Relaxed structures from a DFT study of MoCp2 adsorbed on Mo(111)

They can include metastable forms and reference structures, such as a clean host or a free molecule. Learned potentials proposed many of the starting structures, and made any amorphous part.

A slab (C10H10Mo109), relaxed in rev-vdW-DF2 with the first 54 atoms held:
129
Lattice="13.3588 0 0 -6.6794 11.5691 0 0 0 27.5" pbc="T T F"
Mo 0 2.571 6
Mo 4.453 2.571 6
Mo 8.906 2.571 6
Mo -2.226 6.427 6
Mo 2.227 6.427 6
Mo 6.679 6.427 6
Mo -4.453 10.284 6
Mo 0 10.284 6
Mo 4.453 10.284 6
Mo 2.227 1.286 6.909
Mo 6.679 1.286 6.909
Mo 11.132 1.286 6.909
Mo 0 5.142 6.909
Mo 4.453 5.142 6.909
Mo 8.906 5.142 6.909
Mo -2.226 8.998 6.909
Mo 2.226 8.998 6.909
Mo 6.679 8.998 6.909
Mo 0 0 7.818
Mo 4.453 0 7.818
Mo 8.906 0 7.818
Mo -2.227 3.856 7.818
Mo 2.226 3.856 7.818
Mo 6.679 3.856 7.818
Mo -4.453 7.713 7.818
Mo 0 7.713 7.818
Mo 4.453 7.713 7.818
Mo 0 2.571 8.727
Mo 4.453 2.571 8.727
Mo 8.906 2.571 8.727
Mo -2.226 6.427 8.727
Mo 2.227 6.427 8.727
Mo 6.679 6.427 8.727
Mo -4.453 10.284 8.727
Mo 0 10.284 8.727
Mo 4.453 10.284 8.727
Mo 2.227 1.286 9.636
Mo 6.679 1.286 9.636
Mo 11.132 1.286 9.636
Mo 0 5.142 9.636
Mo 4.453 5.142 9.636
Mo 8.906 5.142 9.636
Mo -2.226 8.998 9.636
Mo 2.226 8.998 9.636
Mo 6.679 8.998 9.636
Mo 0 0 10.545
Mo 4.453 0 10.545
Mo 8.906 0 10.545
Mo -2.227 3.856 10.545
Mo 2.226 3.856 10.545
Mo 6.679 3.856 10.545
Mo -4.453 7.713 10.545
Mo 0 7.713 10.545
Mo 4.453 7.713 10.545
Mo 0.006 2.561 11.467
Mo 4.448 2.569 11.478
Mo 8.906 2.572 11.469
Mo -2.232 6.436 11.463
Mo 2.228 6.428 11.451
Mo 6.681 6.438 11.469
Mo -4.455 10.283 11.461
Mo -0.005 10.283 11.472
Mo 4.458 10.28 11.466
Mo 2.229 1.293 12.396
Mo 6.69 1.294 12.403
Mo 11.131 1.285 12.389
Mo -0.003 5.136 12.384
Mo 4.454 5.142 12.393
Mo 8.905 5.137 12.393
Mo -2.222 8.999 12.397
Mo 2.225 8.993 12.387
Mo 6.691 9.004 12.373
Mo 4.461 0.005 13.314
Mo -2.215 3.858 13.294
Mo 2.222 3.853 13.285
Mo 6.671 3.862 13.291
Mo -0.008 7.715 13.287
Mo 4.466 7.719 13.29
Mo 8.892 7.735 13.305
Mo 6.683 11.539 13.3
Mo 2.221 11.556 13.287
Mo 2.218 6.422 14.236
Mo -4.42 10.324 14.155
Mo 4.465 10.286 14.216
Mo -0.008 2.525 14.267
Mo 4.453 2.516 14.27
Mo 8.928 2.58 14.277
Mo -2.243 6.427 14.256
Mo 6.683 6.442 14.259
Mo -0.031 10.297 14.25
Mo 6.706 1.295 15.023
Mo 11.121 1.278 15.012
Mo -0.007 5.133 15.003
Mo 8.911 5.139 15.023
Mo 4.438 5.152 15.016
Mo 2.234 8.977 15.014
Mo 2.239 1.331 15.057
Mo -2.21 8.986 15.059
Mo 6.638 8.971 15.146
Mo -2.205 3.859 15.743
Mo 2.206 3.887 15.743
Mo 6.682 3.909 15.723
Mo 0.01 7.677 15.742
Mo 2.258 11.556 15.719
Mo -4.4 7.694 15.805
Mo 4.366 7.661 15.803
Mo 0.017 0.024 15.922
Mo -2.195 11.565 16.102
Mo -4.488 10.332 16.683
C 5.919 8.784 17.247
C 7.346 8.525 17.627
C 5.709 10.213 17.574
H 5.193 8.046 17.716
H 4.712 10.636 17.691
H 6.746 1.365 17.783
H 7.657 7.485 17.84
C 5.826 0.787 17.886
H -0.104 10.239 17.935
C 4.513 1.322 18.037
H 4.242 2.374 18.002
C -0.935 10.936 18.014
C 3.624 0.236 18.327
C -2.284 10.593 18.32
C 6.875 10.718 18.254
C -5.534 9.63 18.449
H -2.624 9.593 18.585
H 2.596 0.364 18.668
H 0.188 0.061 18.854
H -4.883 9.52 19.32

A slab (C10H10Mo109), relaxed in rev-vdW-DF2 with the first 54 atoms held:
129
Lattice="13.3588 0 0 -6.6794 11.5691 0 0 0 27.5" pbc="T T F"
Mo 0 2.571 6
Mo 4.453 2.571 6
Mo 8.906 2.571 6
Mo -2.226 6.427 6
Mo 2.227 6.427 6
Mo 6.679 6.427 6
Mo -4.453 10.284 6
Mo 0 10.284 6
Mo 4.453 10.284 6
Mo 2.227 1.286 6.909
Mo 6.679 1.286 6.909
Mo 11.132 1.286 6.909
Mo 0 5.142 6.909
Mo 4.453 5.142 6.909
Mo 8.906 5.142 6.909
Mo -2.226 8.998 6.909
Mo 2.226 8.998 6.909
Mo 6.679 8.998 6.909
Mo 0 0 7.818
Mo 4.453 0 7.818
Mo 8.906 0 7.818
Mo -2.227 3.856 7.818
Mo 2.226 3.856 7.818
Mo 6.679 3.856 7.818
Mo -4.453 7.713 7.818
Mo 0 7.713 7.818
Mo 4.453 7.713 7.818
Mo 0 2.571 8.727
Mo 4.453 2.571 8.727
Mo 8.906 2.571 8.727
Mo -2.226 6.427 8.727
Mo 2.227 6.427 8.727
Mo 6.679 6.427 8.727
Mo -4.453 10.284 8.727
Mo 0 10.284 8.727
Mo 4.453 10.284 8.727
Mo 2.227 1.286 9.636
Mo 6.679 1.286 9.636
Mo 11.132 1.286 9.636
Mo 0 5.142 9.636
Mo 4.453 5.142 9.636
Mo 8.906 5.142 9.636
Mo -2.226 8.998 9.636
Mo 2.226 8.998 9.636
Mo 6.679 8.998 9.636
Mo 0 0 10.545
Mo 4.453 0 10.545
Mo 8.906 0 10.545
Mo -2.227 3.856 10.545
Mo 2.226 3.856 10.545
Mo 6.679 3.856 10.545
Mo -4.453 7.713 10.545
Mo 0 7.713 10.545
Mo 4.453 7.713 10.545
Mo 0.004 2.568 11.472
Mo 4.447 2.564 11.464
Mo 8.904 2.573 11.47
Mo -2.226 6.434 11.465
Mo 2.227 6.426 11.451
Mo 6.683 6.437 11.467
Mo -4.455 10.284 11.46
Mo -0.01 10.28 11.469
Mo 4.456 10.282 11.478
Mo 2.225 1.287 12.399
Mo 6.683 1.287 12.393
Mo 11.118 1.292 12.401
Mo 0.005 5.142 12.387
Mo 4.463 5.139 12.385
Mo 8.907 5.14 12.389
Mo -2.236 9.003 12.373
Mo 2.226 8.998 12.393
Mo 6.673 8.995 12.396
Mo 13.352 0.004 13.312
Mo 2.23 3.849 13.286
Mo -2.21 3.857 13.287
Mo 6.675 3.862 13.294
Mo -4.43 7.732 13.3
Mo -0.013 7.72 13.292
Mo 4.459 7.71 13.286
Mo -2.239 11.544 13.304
Mo 2.226 11.557 13.292
Mo -2.231 6.436 14.214
Mo 2.238 6.419 14.233
Mo -4.501 10.29 14.156
Mo 0.006 2.533 14.252
Mo 4.463 2.553 14.261
Mo 8.892 2.579 14.282
Mo 6.725 6.439 14.264
Mo -0.014 10.273 14.255
Mo 4.5 10.306 14.269
Mo 6.679 1.289 15.022
Mo 11.115 1.3 15.02
Mo 4.47 5.135 15.003
Mo 8.917 5.134 15.012
Mo 0.015 5.157 15.013
Mo 2.226 8.977 15.017
Mo 2.231 1.306 15.06
Mo -2.183 8.971 15.147
Mo 6.637 8.982 15.06
Mo -2.227 3.886 15.718
Mo 2.249 3.885 15.742
Mo 6.67 3.87 15.746
Mo 4.438 7.68 15.743
Mo 2.182 11.551 15.721
Mo 4.446 0.051 15.804
Mo 0.093 7.662 15.804
Mo 8.877 7.714 15.921
Mo -0.011 0.024 16.099
Mo -4.476 10.229 16.683
C -1.66 8.447 17.249
C -2.792 7.552 17.577
C -2.147 9.812 17.63
H -2.661 6.476 17.694
H -0.658 8.187 17.717
H 11.014 1.279 17.771
H -1.402 10.601 17.843
C 11.979 0.782 17.876
H 0.061 2.504 17.926
C -0.116 1.435 18.008
H 4.74 10.18 17.997
C 5.508 10.949 18.032
C 0.865 0.449 18.318
C -3.812 8.309 18.255
C 6.895 10.738 18.327
C -3.345 9.676 18.45
H 1.899 0.666 18.584
H 7.307 9.79 18.675
H 8.759 7.846 18.854
H -3.578 10.296 19.319

A slab (C10H10Mo109), relaxed in rev-vdW-DF2 with the first 54 atoms held:
129
Lattice="13.3588 0 0 -6.6794 11.5691 0 0 0 27.5" pbc="T T F"
Mo 0 2.571 6
Mo 4.453 2.571 6
Mo 8.906 2.571 6
Mo -2.226 6.427 6
Mo 2.227 6.427 6
Mo 6.679 6.427 6
Mo -4.453 10.284 6
Mo 0 10.284 6
Mo 4.453 10.284 6
Mo 2.227 1.286 6.909
Mo 6.679 1.286 6.909
Mo 11.132 1.286 6.909
Mo 0 5.142 6.909
Mo 4.453 5.142 6.909
Mo 8.906 5.142 6.909
Mo -2.226 8.998 6.909
Mo 2.226 8.998 6.909
Mo 6.679 8.998 6.909
Mo 0 0 7.818
Mo 4.453 0 7.818
Mo 8.906 0 7.818
Mo -2.227 3.856 7.818
Mo 2.226 3.856 7.818
Mo 6.679 3.856 7.818
Mo -4.453 7.713 7.818
Mo 0 7.713 7.818
Mo 4.453 7.713 7.818
Mo 0 2.571 8.727
Mo 4.453 2.571 8.727
Mo 8.906 2.571 8.727
Mo -2.226 6.427 8.727
Mo 2.227 6.427 8.727
Mo 6.679 6.427 8.727
Mo -4.453 10.284 8.727
Mo 0 10.284 8.727
Mo 4.453 10.284 8.727
Mo 2.227 1.286 9.636
Mo 6.679 1.286 9.636
Mo 11.132 1.286 9.636
Mo 0 5.142 9.636
Mo 4.453 5.142 9.636
Mo 8.906 5.142 9.636
Mo -2.226 8.998 9.636
Mo 2.226 8.998 9.636
Mo 6.679 8.998 9.636
Mo 0 0 10.545
Mo 4.453 0 10.545
Mo 8.906 0 10.545
Mo -2.227 3.856 10.545
Mo 2.226 3.856 10.545
Mo 6.679 3.856 10.545
Mo -4.453 7.713 10.545
Mo 0 7.713 10.545
Mo 4.453 7.713 10.545
Mo -0.005 2.569 11.478
Mo 4.453 2.572 11.469
Mo 8.912 2.561 11.467
Mo -2.225 6.428 11.451
Mo 2.228 6.439 11.469
Mo 6.674 6.436 11.464
Mo -4.458 10.283 11.472
Mo 0.005 10.28 11.466
Mo 4.451 10.283 11.461
Mo 2.237 1.295 12.403
Mo 6.678 1.285 12.389
Mo 11.136 1.293 12.396
Mo 0.002 5.142 12.393
Mo 4.452 5.138 12.393
Mo 8.903 5.136 12.384
Mo -2.227 8.994 12.387
Mo 2.238 9.004 12.373
Mo 6.684 8.999 12.397
Mo 0.008 0.005 13.314
Mo 2.219 3.863 13.291
Mo 6.691 3.858 13.294
Mo 11.128 3.853 13.285
Mo 0.013 7.719 13.29
Mo 4.439 7.735 13.304
Mo 8.898 7.715 13.288
Mo 2.231 11.539 13.3
Mo -2.232 11.556 13.287
Mo -2.234 6.423 14.236
Mo 0.013 10.286 14.216
Mo 4.486 10.324 14.155
Mo 0.001 2.516 14.27
Mo 8.898 2.525 14.267
Mo 4.476 2.58 14.277
Mo 2.23 6.442 14.259
Mo 6.664 6.427 14.256
Mo -4.484 10.297 14.25
Mo 2.253 1.296 15.023
Mo 6.669 1.277 15.013
Mo 4.459 5.138 15.023
Mo 8.899 5.134 15.003
Mo -0.015 5.152 15.016
Mo -2.218 8.977 15.014
Mo 11.145 1.33 15.057
Mo 2.185 8.972 15.146
Mo 6.696 8.986 15.059
Mo 2.23 3.91 15.722
Mo 6.701 3.858 15.743
Mo 11.112 3.887 15.743
Mo 8.916 7.677 15.743
Mo -2.195 11.557 15.719
Mo -0.085 7.661 15.802
Mo 4.507 7.693 15.805
Mo 8.925 0.024 15.924
Mo -6.647 11.566 16.102
Mo 4.418 10.331 16.683
C 1.469 8.783 17.247
C 2.896 8.522 17.628
C 1.261 10.212 17.574
H 0.743 8.047 17.717
H 0.264 10.635 17.694
H 2.27 1.415 17.778
H 3.205 7.482 17.841
C 1.364 0.816 17.882
H -4.517 10.287 17.929
C 0.039 1.32 18.037
H -0.257 2.365 18.004
C -5.364 10.964 18.012
C 12.536 0.212 18.328
C 6.657 10.588 18.32
C 2.428 10.716 18.254
C 3.376 9.626 18.45
H 6.339 9.58 18.581
H 11.508 0.314 18.677
H 9.1 0.059 18.854
H 4.03 9.515 19.319

A slab (C10H10Mo109), relaxed in rev-vdW-DF2 with the first 54 atoms held:
129
Lattice="13.3588 0 0 -6.6794 11.5691 0 0 0 27.5" pbc="T T F"
Mo 0 2.571 6
Mo 4.453 2.571 6
Mo 8.906 2.571 6
Mo -2.226 6.427 6
Mo 2.227 6.427 6
Mo 6.679 6.427 6
Mo -4.453 10.284 6
Mo 0 10.284 6
Mo 4.453 10.284 6
Mo 2.227 1.286 6.909
Mo 6.679 1.286 6.909
Mo 11.132 1.286 6.909
Mo 0 5.142 6.909
Mo 4.453 5.142 6.909
Mo 8.906 5.142 6.909
Mo -2.226 8.998 6.909
Mo 2.226 8.998 6.909
Mo 6.679 8.998 6.909
Mo 0 0 7.818
Mo 4.453 0 7.818
Mo 8.906 0 7.818
Mo -2.227 3.856 7.818
Mo 2.226 3.856 7.818
Mo 6.679 3.856 7.818
Mo -4.453 7.713 7.818
Mo 0 7.713 7.818
Mo 4.453 7.713 7.818
Mo 0 2.571 8.727
Mo 4.453 2.571 8.727
Mo 8.906 2.571 8.727
Mo -2.226 6.427 8.727
Mo 2.227 6.427 8.727
Mo 6.679 6.427 8.727
Mo -4.453 10.284 8.727
Mo 0 10.284 8.727
Mo 4.453 10.284 8.727
Mo 2.227 1.286 9.636
Mo 6.679 1.286 9.636
Mo 11.132 1.286 9.636
Mo 0 5.142 9.636
Mo 4.453 5.142 9.636
Mo 8.906 5.142 9.636
Mo -2.226 8.998 9.636
Mo 2.226 8.998 9.636
Mo 6.679 8.998 9.636
Mo 0 0 10.545
Mo 4.453 0 10.545
Mo 8.906 0 10.545
Mo -2.227 3.856 10.545
Mo 2.226 3.856 10.545
Mo 6.679 3.856 10.545
Mo -4.453 7.713 10.545
Mo 0 7.713 10.545
Mo 4.453 7.713 10.545
Mo 4.454 2.569 11.447
Mo -0.006 2.585 11.473
Mo 8.915 2.583 11.474
Mo -2.229 6.422 11.459
Mo 2.217 6.422 11.47
Mo 6.687 6.423 11.463
Mo -4.448 10.279 11.465
Mo -0.007 10.277 11.473
Mo 4.45 10.29 11.47
Mo 2.22 1.285 12.385
Mo 6.688 1.279 12.39
Mo 11.131 1.289 12.4
Mo -0.008 5.144 12.38
Mo 4.452 5.132 12.374
Mo 8.919 5.145 12.371
Mo -2.225 9.003 12.389
Mo 2.227 9.004 12.391
Mo 6.672 9.003 12.384
Mo 0.01 0.009 13.294
Mo 8.895 0.006 13.297
Mo -2.221 3.891 13.335
Mo 2.207 3.862 13.293
Mo 6.7 3.861 13.285
Mo -0.002 7.68 13.307
Mo 4.453 7.701 13.275
Mo 8.907 7.69 13.298
Mo -2.23 11.555 13.286
Mo 4.458 2.54 14.206
Mo 2.21 6.434 14.208
Mo 6.688 6.43 14.202
Mo -2.215 6.467 14.155
Mo -0.011 2.591 14.272
Mo 8.924 2.588 14.268
Mo -0.011 10.224 14.285
Mo -4.466 10.254 14.263
Mo 4.462 10.29 14.283
Mo 2.231 1.29 15.008
Mo 6.675 1.287 15.011
Mo 11.135 1.302 15.038
Mo 4.463 5.11 14.993
Mo 2.24 8.999 15.007
Mo 6.658 8.993 15.003
Mo 8.865 5.123 15.145
Mo -2.222 9.034 15.079
Mo 0.062 5.138 15.216
Mo 0.007 0.004 15.736
Mo 8.893 0.007 15.733
Mo 4.465 7.724 15.712
Mo 4.447 0.012 15.755
Mo 2.328 3.788 15.778
Mo 6.572 3.804 15.792
Mo -2.205 3.833 15.859
Mo -4.474 7.772 15.909
Mo 0.027 7.775 15.967
Mo -2.25 6.461 16.678
C 8.071 4.976 17.223
C 0.96 5.029 17.337
H 2.683 6.471 17.473
C 9.484 4.677 17.6
C 1.609 6.32 17.578
C 7.904 6.41 17.552
H 7.319 4.263 17.695
H 6.918 6.856 17.683
H 9.768 3.626 17.808
H 1.455 4.12 17.775
C -0.471 5.207 17.758
C 0.711 7.246 18.1
C -0.601 6.619 18.233
C 9.088 6.876 18.238
H -0.922 4.38 18.322
C 9.994 5.76 18.428
H 0.981 8.218 18.519
H -4.243 7.785 18.841
H -1.208 6.905 19.096
H -2.747 5.603 19.314
